Relaxed structures from a DFT study of an S vacancy near the interface of amorphous Al2O3 on monolayer MoS2

They can include metastable forms and reference structures, such as a clean host or a free molecule. Learned potentials proposed many of the starting structures, and made any amorphous part.

A periodic cell (Al60H8Mo16O94S31, charge -2), relaxed in r2SCAN+rVV10:
209
Lattice="12.6898 0 0 0 10.9897 0 0 0 19.6064" pbc="T T T"
S 3.691 1.744 1.488
S 6.884 1.745 1.508
S 2.071 4.503 1.496
S 5.3 4.511 1.482
S 8.533 4.529 1.509
S 11.546 4.516 1.5
S 0.38 7.227 1.54
S 3.701 7.245 1.48
S 2.081 9.973 1.525
S 5.306 9.982 1.514
S 0.455 1.736 1.594
S 10.025 1.73 1.56
S 7 7.249 1.561
S 8.495 9.925 1.575
S 11.498 9.909 1.605
Mo 3.693 3.588 3.032
Mo 2.087 6.336 3.041
Mo 5.298 6.328 3.049
Mo 3.699 9.066 3.047
Mo 2.105 0.836 3.063
Mo 5.276 0.839 3.055
Mo 8.434 0.822 3.105
Mo 11.593 0.806 3.13
Mo 0.498 3.6 3.083
Mo 6.877 3.595 3.055
Mo 10.043 3.574 3.113
Mo 8.591 6.292 3.113
Mo 11.488 6.265 3.114
Mo 0.468 9.069 3.088
Mo 6.881 9.098 3.11
Mo 9.984 9.093 3.264
S 0.522 1.757 4.64
S 3.692 1.764 4.595
S 6.841 1.775 4.627
S 2.113 4.52 4.594
S 5.276 4.503 4.592
S 0.489 7.215 4.617
S 3.693 7.233 4.596
S 6.893 7.221 4.631
S 2.099 9.969 4.582
S 5.255 10.002 4.626
S 10.02 1.744 4.664
S 8.436 4.5 4.659
S 11.637 4.517 4.652
S 10.04 7.244 4.729
S 8.393 10.029 4.727
S 11.639 9.991 4.713
H 2.023 10.706 6.57
H 8.332 6.965 6.762
H 8.839 1.542 6.925
H 3.158 2.301 7.3
O 11.349 3.483 7.323
O 2.203 2.631 7.375
O 2.211 10.924 7.502
O 11.635 6.524 7.745
O 8.504 6.888 7.716
O 10.513 9.124 7.734
O 12.266 0.641 7.834
O 9.308 1.527 7.765
O 4.696 2.058 7.806
O 0.706 8.88 7.898
Al 11.06 1.967 8.022
O 6.659 4.561 8.029
O 3.887 4.825 8.052
O 1.062 5.326 8.065
Al 11.998 4.816 8.165
Al 10.212 7.507 8.192
Al 11.962 9.872 8.236
Al 1.244 1.339 8.253
Al 0.715 7.118 8.292
O 2.708 7.581 8.324
Al 5.263 3.619 8.394
Al 2.256 4.101 8.395
O 4.543 9.918 8.418
Al 2.453 9.376 8.462
Al 7.119 6.087 8.605
O 5.616 7.156 8.572
Al 5.162 0.624 8.685
Al 3.963 6.442 8.739
O 6.822 1.091 9.152
O 0.461 2.753 9.261
Al 5.509 8.75 9.348
Al 8.568 1.427 9.41
O 2.264 1.114 9.703
O 10.651 1.931 9.782
O 11.563 4.726 9.898
O 10.091 7.164 9.906
O 0.204 7.28 10.017
O 12.007 9.937 10.044
O 2.682 3.817 10.087
O 5.275 3.432 10.205
O 2.119 9.657 10.241
O 9.294 10.987 10.183
O 7.567 6.196 10.325
O 6.857 9.348 10.255
O 4.821 0.577 10.493
O 3.726 6.178 10.505
Al 1.677 2.509 10.629
O 8.001 2.572 10.661
Al 11.794 3.065 10.661
Al 11.513 6.31 10.743
Al 11.049 0.264 10.789
Al 3.096 0.157 10.934
Al 6.192 1.937 10.862
O 4.613 8.598 10.859
Al 0.535 8.82 10.907
Al 4.016 4.478 11.106
Al 8.185 10.072 11.13
Al 8.93 7.112 11.32
O 12.467 1.187 11.393
Al 3.402 7.575 11.605
Al 5.589 9.952 11.744
O 0.552 3.314 11.829
Al 6.821 5.604 11.802
O 9.152 8.802 11.853
O 7.015 0.177 12.012
O 2.547 1.679 12.119
Al 8.831 3.121 12.081
O 10.571 3.44 12.053
O 10.212 6.157 12.098
O 1.742 7.929 12.124
O 5.294 4.987 12.335
O 12.553 5.712 12.279
O 12.042 8.437 12.351
O 3.871 10.359 12.402
O 10.548 10.814 12.521
O 5.824 2.291 12.634
O 2.885 4.371 12.614
O 7.689 4.308 12.686
O 7.735 6.787 12.753
Al 0.675 1.617 12.87
Al 1.016 4.463 13.109
Al 10.945 4.882 13.088
Al 0.459 7.176 13.147
Al 10.53 9.108 13.054
O 8.774 1.802 13.219
O 6.183 9.021 13.177
O 4.009 7.153 13.26
Al 7.042 1.249 13.63
Al 3.184 2.715 13.635
O 1.338 0.047 13.69
Al 10.283 1.064 13.715
Al 6.031 3.819 13.741
Al 3.081 10.808 13.845
Al 3.451 5.591 13.975
O 11.965 1.566 14.101
O 1.453 2.867 14.144
Al 8.11 5.701 14.102
O 1.595 5.881 14.139
Al 4.896 8.382 14.166
O 12.181 4.356 14.332
O 9.628 4.753 14.312
O 4.276 3.901 14.544
O 9.443 8.626 14.484
O 3.705 1.265 14.627
O 12.129 7.16 14.69
O 6.834 2.607 14.835
O 6.553 5.251 14.795
Al 7.476 9.143 14.765
O 6.93 10.899 14.812
O 3.637 9.491 14.905
O 11.664 9.766 14.915
Al 0.234 10.953 15.057
O 9.748 0.454 15.23
Al 12.567 2.828 15.404
O 6.016 8.262 15.505
Al 0.03 5.643 15.69
O 3.749 6.016 15.707
O 8.449 6.541 15.726
Al 10.084 7.146 15.797
Al 12.533 8.38 16.007
Al 10.03 9.821 16.04
Al 9.87 4.35 16.054
O 1.16 9.599 16.076
O 0.503 1.275 16.245
O 10.781 2.829 16.257
Al 4.069 1.405 16.377
Al 4.254 4.423 16.435
O 10.979 5.682 16.399
O 8.243 9.621 16.431
O 0.642 4.116 16.52
Al 2.87 9.53 16.495
Al 6.963 2.746 16.603
Al 7.037 5.487 16.581
Al 7.054 0.013 16.664
Al 9.825 1.406 16.71
O 0.973 6.973 16.663
O 3.288 2.923 16.775
O 8.289 4.119 16.781
O 10.889 8.357 16.78
O 5.714 1.298 16.875
O 5.836 4.085 17.03
Al 2.688 6.647 17.003
O 2.99 0.184 17.181
O 8.13 1.441 17.155
Al 5.564 8.082 17.2
O 3.635 8.163 17.317
O 10.559 0.001 17.483
Al 1.953 3.742 17.607
Al 1.348 0.768 17.689
O 6.284 6.634 17.659
O 5.951 9.778 17.712
O 2.936 5.15 17.876
H 11.331 10.829 18.064
H 5.578 10.144 18.526
O 0.324 10.679 18.536
O 1.497 2.33 18.575
H 1.026 2.31 19.446
H 0.473 10.293 19.403

A periodic cell (Al60H8Mo16O94S31, charge -1, net moment 1 μB), relaxed in r2SCAN+rVV10:
209
Lattice="12.6898 0 0 0 10.9897 0 0 0 19.6064" pbc="T T T"
S 3.944 1.629 1.512
S 7.16 1.635 1.512
S 10.345 1.582 1.541
S 2.359 4.367 1.535
S 5.554 4.375 1.49
S 8.756 4.385 1.495
S 11.913 4.389 1.53
S 3.965 7.126 1.481
S 7.161 7.14 1.479
S 0.76 7.181 1.508
S 10.376 7.214 1.514
S 2.306 9.867 1.54
S 5.562 9.89 1.488
S 8.829 9.904 1.514
S 0.711 1.573 1.653
Mo 5.562 6.214 3.035
Mo 8.749 6.235 3.039
Mo 3.979 8.95 3.046
Mo 7.172 8.974 3.036
Mo 2.377 0.707 3.097
Mo 5.555 0.726 3.055
Mo 8.743 0.721 3.086
Mo 0.79 3.477 3.122
Mo 3.969 3.466 3.066
Mo 7.152 3.48 3.053
Mo 10.321 3.474 3.081
Mo 2.382 6.221 3.057
Mo 11.909 6.242 3.075
Mo 0.753 8.931 3.14
Mo 10.386 9.012 3.108
Mo 11.833 0.695 3.197
S 3.976 1.632 4.62
S 7.134 1.65 4.62
S 2.4 4.404 4.636
S 5.562 4.394 4.606
S 8.73 4.412 4.614
S 11.895 4.419 4.627
S 3.985 7.127 4.598
S 7.153 7.142 4.58
S 10.307 7.165 4.625
S 2.398 9.841 4.613
S 5.572 9.873 4.595
S 8.744 9.864 4.634
S 0.792 1.629 4.684
S 10.288 1.668 4.683
S 0.815 7.118 4.659
S 11.915 9.865 4.708
H 2.006 10.73 6.555
H 8.235 7.025 6.763
H 8.861 1.845 7.004
H 3.13 2.353 7.319
O 11.274 3.544 7.33
O 2.164 2.668 7.374
O 2.192 10.951 7.48
O 11.577 6.609 7.7
O 8.442 6.927 7.708
O 10.462 9.179 7.663
O 12.245 0.683 7.821
O 9.312 1.631 7.827
O 4.638 2.075 7.797
O 0.671 8.925 7.865
O 6.577 4.587 8.028
Al 11.09 2.037 8.102
O 3.789 4.827 8.103
Al 11.924 4.911 8.114
O 0.995 5.367 8.056
Al 1.233 1.357 8.232
Al 10.152 7.58 8.181
Al 11.916 9.908 8.201
Al 0.685 7.169 8.286
O 2.652 7.604 8.313
Al 5.179 3.64 8.408
O 4.472 9.923 8.431
Al 2.136 4.099 8.463
Al 2.426 9.406 8.459
Al 7.055 6.11 8.607
O 5.545 7.17 8.585
Al 5.076 0.639 8.695
Al 3.887 6.453 8.761
O 6.743 1.1 9.139
O 0.415 2.804 9.231
Al 8.466 1.432 9.401
Al 5.45 8.762 9.372
O 2.254 1.136 9.678
O 10.739 1.959 9.873
O 11.491 4.85 9.851
O 10.027 7.253 9.893
O 0.162 7.335 10.002
O 11.938 9.94 9.997
O 9.27 0.058 10.169
O 5.184 3.429 10.207
O 2.564 3.806 10.153
O 2.078 9.68 10.236
O 7.522 6.229 10.315
O 6.811 9.374 10.254
O 4.77 0.575 10.509
O 3.632 6.199 10.524
O 7.938 2.601 10.64
Al 11.714 3.267 10.638
Al 1.551 2.444 10.652
Al 11.45 6.42 10.741
Al 11.103 0.315 10.794
Al 6.121 1.955 10.864
O 4.568 8.605 10.892
Al 0.488 8.877 10.897
Al 3.037 0.174 10.952
Al 3.922 4.491 11.116
Al 8.151 10.125 11.107
Al 8.862 7.178 11.316
O 0.002 0.996 11.387
Al 3.338 7.593 11.636
O 0.422 3.292 11.835
Al 6.76 5.645 11.785
Al 5.543 9.983 11.754
O 9.097 8.862 11.857
O 6.973 0.209 12.006
O 10.489 3.537 12.017
O 2.52 1.704 12.142
Al 8.765 3.156 12.061
O 10.153 6.236 12.088
O 1.678 7.966 12.138
O 5.238 5.007 12.301
O 12.487 5.739 12.252
O 11.971 8.461 12.319
O 3.819 10.38 12.431
O 10.537 10.874 12.498
O 5.782 2.314 12.63
O 2.793 4.419 12.643
O 7.628 4.347 12.678
O 7.663 6.83 12.742
Al 0.651 1.589 12.904
Al 0.921 4.472 13.098
Al 10.869 4.953 13.081
Al 0.375 7.208 13.134
Al 10.482 9.165 13.051
O 8.733 1.844 13.209
O 6.122 9.055 13.191
O 3.926 7.17 13.319
Al 6.997 1.282 13.627
Al 3.121 2.739 13.627
Al 10.232 1.093 13.713
Al 6 3.852 13.698
O 1.317 0.072 13.773
Al 3.054 10.855 13.883
Al 3.306 5.632 14.019
O 11.914 1.588 14.091
O 1.392 2.89 14.143
Al 8.035 5.758 14.102
O 1.474 5.917 14.147
Al 4.825 8.433 14.176
O 12.1 4.378 14.308
O 9.56 4.821 14.305
O 4.251 3.92 14.494
O 9.37 8.686 14.473
O 3.649 1.324 14.67
O 12.002 7.183 14.668
O 6.793 2.652 14.827
O 6.48 5.288 14.803
Al 7.407 9.173 14.763
O 6.861 10.937 14.808
O 3.575 9.532 14.946
O 11.613 9.783 14.886
Al 0.172 10.975 15.094
O 9.687 0.47 15.219
Al 12.508 2.857 15.397
O 5.944 8.276 15.507
Al 12.662 5.671 15.668
O 8.391 6.598 15.715
O 3.567 5.915 15.81
Al 10.053 7.16 15.756
Al 9.828 4.377 16.037
Al 12.456 8.406 15.999
Al 9.944 9.833 16.028
O 10.719 2.849 16.234
O 1.065 9.651 16.157
O 0.409 1.306 16.274
Al 4.325 4.372 16.269
Al 3.987 1.463 16.428
O 10.927 5.702 16.4
O 8.161 9.658 16.435
O 0.592 4.143 16.483
Al 2.789 9.563 16.527
Al 6.937 2.785 16.595
Al 7.014 5.542 16.591
O 0.88 7.029 16.62
Al 6.979 0.053 16.653
Al 9.77 1.426 16.694
O 3.267 3.043 16.818
O 8.255 4.163 16.78
O 10.812 8.384 16.766
O 5.649 1.352 16.885
O 5.824 4.125 17.048
O 8.077 1.471 17.148
Al 2.555 6.654 17.113
O 2.903 0.234 17.216
Al 5.484 8.108 17.198
O 3.553 8.173 17.326
O 10.499 0.02 17.47
Al 1.883 3.845 17.63
Al 1.244 0.801 17.723
O 6.242 6.68 17.673
O 5.854 9.819 17.687
H 11.242 10.847 18.084
O 2.564 5.311 18.183
H 5.45 10.21 18.471
O 1.43 2.389 18.561
O 0.24 10.752 18.657
H 1.076 2.372 19.476
H 0.419 10.38 19.524

A periodic cell (Al60H8Mo16O94S31), relaxed in r2SCAN+rVV10:
209
Lattice="12.6898 0 0 0 10.9897 0 0 0 19.6064" pbc="T T T"
S 3.635 1.657 1.505
S 6.823 1.663 1.512
S 9.972 1.683 1.538
S 2.024 4.409 1.526
S 5.226 4.41 1.501
S 8.434 4.482 1.543
S 11.521 4.481 1.538
S 3.641 7.15 1.498
S 0.375 7.162 1.52
S 6.891 7.162 1.547
S 2.038 9.883 1.533
S 5.248 9.889 1.529
S 0.412 1.677 1.589
S 8.429 9.839 1.554
S 11.488 9.839 1.565
Mo 5.226 0.749 3.067
Mo 8.393 0.741 3.083
Mo 11.537 0.734 3.1
Mo 2.043 0.751 3.067
Mo 0.443 3.526 3.105
Mo 3.631 3.494 3.063
Mo 6.813 3.506 3.07
Mo 9.979 3.536 3.102
Mo 2.035 6.246 3.056
Mo 5.23 6.233 3.066
Mo 8.436 6.269 3.138
Mo 11.508 6.281 3.116
Mo 0.416 8.969 3.083
Mo 3.647 8.969 3.066
Mo 6.836 8.976 3.107
Mo 9.965 8.946 3.162
S 0.453 1.668 4.643
S 3.634 1.66 4.613
S 6.803 1.671 4.63
S 9.967 1.679 4.636
S 2.054 4.431 4.628
S 5.216 4.404 4.621
S 0.446 7.139 4.643
S 3.632 7.141 4.62
S 2.037 9.881 4.583
S 5.218 9.907 4.631
S 8.378 4.432 4.665
S 11.564 4.471 4.651
S 6.808 7.135 4.661
S 9.978 7.158 4.703
S 8.403 9.913 4.684
S 11.544 9.898 4.677
H 1.966 10.645 6.568
H 8.316 6.993 6.772
H 9.046 2.04 7.08
H 3.201 2.339 7.299
O 2.229 2.645 7.343
O 11.355 3.532 7.327
O 2.275 10.915 7.446
O 10.533 9.164 7.645
O 11.636 6.601 7.686
O 8.502 6.907 7.719
O 12.335 0.655 7.82
O 4.703 2.049 7.767
O 0.741 8.912 7.847
O 9.446 1.661 7.869
O 6.63 4.569 8.003
O 1.057 5.355 8.046
O 3.84 4.799 8.097
Al 11.987 4.911 8.111
Al 1.329 1.321 8.213
Al 11.248 2.049 8.178
Al 10.214 7.57 8.183
Al 11.984 9.887 8.208
Al 0.761 7.16 8.288
O 2.717 7.584 8.303
Al 5.235 3.616 8.395
O 4.536 9.9 8.43
Al 2.183 4.068 8.46
Al 2.513 9.388 8.46
Al 7.109 6.085 8.608
O 5.603 7.146 8.581
Al 5.144 0.622 8.686
Al 3.945 6.426 8.759
O 6.814 1.086 9.116
O 0.474 2.772 9.193
Al 8.53 1.416 9.393
Al 5.52 8.739 9.371
O 2.346 1.117 9.655
O 11.557 4.857 9.847
O 10.863 1.946 9.941
O 10.092 7.249 9.893
O 0.234 7.33 9.996
O 12.006 9.916 9.995
O 9.352 0.055 10.161
O 5.238 3.402 10.191
O 2.604 3.773 10.15
O 6.886 9.357 10.242
O 2.156 9.663 10.229
O 7.589 6.205 10.311
O 4.846 0.559 10.498
O 3.688 6.174 10.518
Al 1.592 2.393 10.642
O 8.005 2.587 10.634
Al 11.759 3.307 10.675
Al 11.521 6.432 10.748
Al 11.21 0.301 10.809
Al 3.115 0.159 10.948
Al 6.187 1.937 10.858
O 4.647 8.577 10.895
Al 0.571 8.87 10.899
Al 3.976 4.463 11.105
Al 8.225 10.118 11.088
Al 8.922 7.168 11.313
O 0.155 0.923 11.386
Al 3.414 7.568 11.636
O 0.475 3.258 11.831
Al 6.824 5.628 11.783
O 9.159 8.854 11.85
Al 5.622 9.961 11.752
O 7.046 0.193 11.996
O 10.541 3.56 12.027
O 2.6 1.686 12.138
Al 8.826 3.143 12.06
O 10.229 6.254 12.098
O 1.755 7.953 12.136
O 12.56 5.724 12.245
O 5.303 4.981 12.286
O 12.045 8.441 12.31
O 3.9 10.364 12.423
O 10.63 10.855 12.498
O 5.857 2.298 12.626
O 2.859 4.401 12.636
O 7.695 4.335 12.682
O 7.726 6.817 12.737
Al 0.744 1.555 12.911
Al 10.546 9.137 13.027
Al 0.991 4.451 13.088
Al 10.934 4.966 13.092
Al 0.455 7.192 13.13
O 8.812 1.825 13.202
O 6.2 9.039 13.194
O 4.003 7.146 13.319
Al 7.073 1.266 13.621
Al 3.198 2.723 13.614
Al 10.31 1.075 13.71
Al 6.075 3.837 13.69
O 1.407 0.051 13.797
Al 3.144 10.839 13.878
Al 3.376 5.612 14.017
O 11.994 1.571 14.084
O 1.468 2.876 14.133
Al 8.099 5.755 14.105
O 1.547 5.898 14.144
Al 4.907 8.406 14.174
O 12.172 4.37 14.304
O 9.629 4.829 14.311
O 4.325 3.906 14.484
O 9.462 8.67 14.471
O 3.737 1.312 14.662
O 12.088 7.176 14.663
O 6.868 2.638 14.824
O 6.546 5.275 14.808
Al 7.486 9.16 14.762
O 6.944 10.924 14.806
O 3.652 9.508 14.938
O 11.707 9.775 14.913
Al 0.252 10.975 15.106
O 9.771 0.456 15.219
Al 12.587 2.856 15.384
O 6.024 8.259 15.508
Al 0.055 5.668 15.66
O 8.456 6.599 15.719
O 3.64 5.894 15.815
Al 10.123 7.155 15.76
Al 9.909 4.372 16.035
Al 12.536 8.401 15.992
Al 10.032 9.823 16.028
O 10.801 2.843 16.228
O 1.141 9.657 16.221
O 0.5 1.319 16.263
Al 4.42 4.357 16.252
Al 4.082 1.458 16.413
O 11.007 5.698 16.398
O 8.247 9.644 16.434
O 0.675 4.14 16.476
Al 2.879 9.548 16.519
Al 7.069 0.043 16.65
Al 7.023 2.777 16.591
Al 7.093 5.535 16.596
O 0.966 7.028 16.618
Al 9.851 1.421 16.686
O 3.354 3.034 16.817
O 8.337 4.157 16.782
O 10.894 8.372 16.774
O 5.737 1.339 16.888
O 8.162 1.463 17.148
O 5.907 4.113 17.054
Al 2.638 6.64 17.116
O 3.012 0.222 17.211
Al 5.573 8.099 17.201
O 3.639 8.164 17.333
O 10.577 0.023 17.483
Al 1.967 3.842 17.617
Al 1.357 0.8 17.686
O 6.325 6.672 17.689
O 5.949 9.811 17.696
H 11.347 10.885 18.069
O 2.623 5.309 18.206
H 5.437 10.252 18.383
O 1.525 2.379 18.556
O 0.342 10.854 18.718
H 0.539 9.965 19.017
H 1.017 2.381 19.39

A periodic cell (Al60H8Mo16O94S31, charge +1, net moment 1 μB), relaxed in r2SCAN+rVV10:
209
Lattice="12.6898 0 0 0 10.9897 0 0 0 19.6064" pbc="T T T"
S 3.681 1.554 1.51
S 6.871 1.559 1.522
S 10.025 1.58 1.546
S 2.078 4.312 1.536
S 5.277 4.31 1.508
S 11.571 4.376 1.544
S 0.428 7.061 1.526
S 3.691 7.054 1.504
S 6.941 7.061 1.55
S 2.085 9.785 1.532
S 5.296 9.789 1.531
S 0.466 1.568 1.599
S 8.483 4.376 1.551
S 8.481 9.743 1.56
S 11.544 9.747 1.569
Mo 2.095 0.646 3.074
Mo 5.272 0.648 3.071
Mo 8.442 0.641 3.088
Mo 11.59 0.633 3.107
Mo 0.493 3.423 3.106
Mo 3.68 3.395 3.066
Mo 6.863 3.404 3.073
Mo 10.029 3.433 3.106
Mo 2.087 6.149 3.057
Mo 5.279 6.136 3.064
Mo 8.481 6.165 3.135
Mo 11.563 6.175 3.113
Mo 0.465 8.869 3.084
Mo 3.695 8.872 3.067
Mo 6.888 8.875 3.105
Mo 10.017 8.854 3.16
S 0.506 1.569 4.644
S 3.685 1.56 4.617
S 6.851 1.572 4.631
S 10.019 1.578 4.643
S 2.105 4.333 4.627
S 5.267 4.307 4.622
S 0.496 7.039 4.644
S 3.684 7.042 4.617
S 2.087 9.775 4.586
S 5.271 9.804 4.63
S 8.427 4.333 4.668
S 11.616 4.366 4.652
S 6.859 7.036 4.66
S 10.028 7.058 4.696
S 8.455 9.812 4.687
S 11.594 9.795 4.682
H 1.891 10.615 6.576
H 8.293 7.026 6.779
H 9.134 2.346 7.217
H 3.228 2.361 7.284
O 2.248 2.661 7.307
O 11.332 3.579 7.325
O 2.277 10.921 7.408
O 10.527 9.194 7.627
O 4.705 2.067 7.748
O 11.625 6.637 7.677
O 8.491 6.934 7.722
O 12.342 0.678 7.805
O 0.736 8.939 7.831
O 9.476 1.759 7.9
O 6.622 4.591 7.995
O 1.047 5.381 8.032
O 3.825 4.814 8.092
Al 11.976 4.953 8.114
Al 1.35 1.334 8.178
Al 11.32 2.11 8.232
Al 10.204 7.602 8.185
Al 11.98 9.917 8.202
Al 0.761 7.189 8.285
O 2.71 7.606 8.289
Al 5.224 3.637 8.393
Al 2.16 4.075 8.449
O 4.527 9.92 8.427
Al 2.52 9.41 8.457
Al 7.097 6.106 8.615
O 5.59 7.164 8.58
Al 5.138 0.644 8.686
Al 3.93 6.442 8.757
O 6.805 1.116 9.113
O 0.474 2.785 9.119
Al 8.516 1.457 9.388
Al 5.511 8.757 9.375
O 2.346 1.137 9.632
O 11.542 4.901 9.85
O 10.078 7.291 9.893
O 10.905 1.986 9.991
O 0.227 7.362 9.988
O 11.997 9.942 9.986
O 9.351 0.1 10.15
O 2.569 3.784 10.143
O 5.214 3.417 10.184
O 6.878 9.385 10.237
O 2.152 9.686 10.22
O 7.577 6.229 10.316
O 4.836 0.581 10.495
O 3.664 6.192 10.513
Al 1.548 2.393 10.62
O 7.99 2.622 10.637
Al 11.696 3.388 10.733
Al 11.219 0.329 10.814
Al 11.507 6.487 10.756
Al 3.103 0.188 10.945
Al 6.172 1.96 10.861
O 4.642 8.593 10.899
Al 0.569 8.9 10.896
Al 3.946 4.478 11.097
Al 8.218 10.16 11.076
Al 8.9 7.208 11.318
O 0.195 0.914 11.377
Al 3.404 7.585 11.637
O 0.44 3.27 11.818
Al 6.801 5.662 11.788
O 9.143 8.895 11.85
Al 5.612 9.984 11.755
O 7.033 0.223 11.992
O 2.586 1.709 12.129
Al 8.79 3.176 12.076
O 10.495 3.624 12.056
O 10.215 6.311 12.105
O 1.745 7.979 12.134
O 12.542 5.748 12.241
O 5.282 5.002 12.275
O 12.032 8.461 12.296
O 3.888 10.388 12.421
O 10.631 10.883 12.495
O 5.843 2.325 12.626
O 2.835 4.423 12.63
O 7.67 4.372 12.7
O 7.703 6.853 12.742
Al 0.745 1.566 12.91
Al 10.536 9.161 13.026
Al 0.969 4.47 13.081
Al 10.908 5.029 13.112
Al 0.445 7.216 13.125
O 8.794 1.852 13.209
O 6.182 9.068 13.203
O 3.987 7.163 13.323
Al 7.053 1.293 13.624
Al 3.182 2.747 13.603
Al 10.295 1.098 13.707
Al 6.055 3.866 13.687
O 1.398 0.071 13.811
Al 3.135 10.862 13.878
Al 3.35 5.633 14.02
O 11.982 1.591 14.076
O 1.448 2.898 14.124
Al 8.064 5.799 14.12
O 1.526 5.919 14.141
Al 4.887 8.426 14.177
O 12.149 4.397 14.302
O 9.606 4.896 14.329
O 4.306 3.932 14.477
O 9.446 8.694 14.473
O 3.724 1.34 14.658
O 12.072 7.198 14.655
O 6.846 2.669 14.828
O 6.514 5.308 14.822
Al 7.462 9.186 14.762
O 6.927 10.952 14.809
O 3.626 9.524 14.94
O 11.696 9.793 14.9
Al 0.226 0.018 15.103
O 9.763 0.478 15.218
Al 12.568 2.884 15.377
O 6.003 8.28 15.514
Al 0.038 5.695 15.657
O 8.421 6.641 15.739
O 3.609 5.905 15.83
Al 10.094 7.181 15.768
Al 9.891 4.405 16.043
Al 12.515 8.426 15.98
Al 10.01 9.845 16.023
O 10.78 2.874 16.22
Al 4.418 4.378 16.238
O 0.474 1.347 16.264
O 1.105 9.698 16.262
Al 4.067 1.488 16.408
O 10.991 5.731 16.407
O 8.228 9.673 16.438
O 0.658 4.166 16.471
Al 2.854 9.57 16.52
Al 7.052 0.073 16.649
Al 7.008 2.809 16.593
Al 7.072 5.571 16.612
O 0.949 7.061 16.613
Al 9.834 1.452 16.678
O 3.344 3.067 16.822
O 8.32 4.191 16.792
O 10.879 8.403 16.774
O 5.72 1.368 16.895
O 8.147 1.494 17.148
O 5.892 4.143 17.069
Al 2.613 6.661 17.127
O 3.001 0.247 17.206
Al 5.55 8.131 17.205
O 3.616 8.189 17.343
O 10.562 0.059 17.487
Al 1.95 3.868 17.609
Al 1.34 0.811 17.675
O 6.303 6.707 17.713
O 5.932 9.845 17.701
H 11.316 10.938 18.089
O 2.562 5.342 18.238
H 5.359 10.318 18.313
O 1.506 2.397 18.552
H 0.448 9.909 18.784
O 0.388 10.866 18.783
H 0.985 2.413 19.372
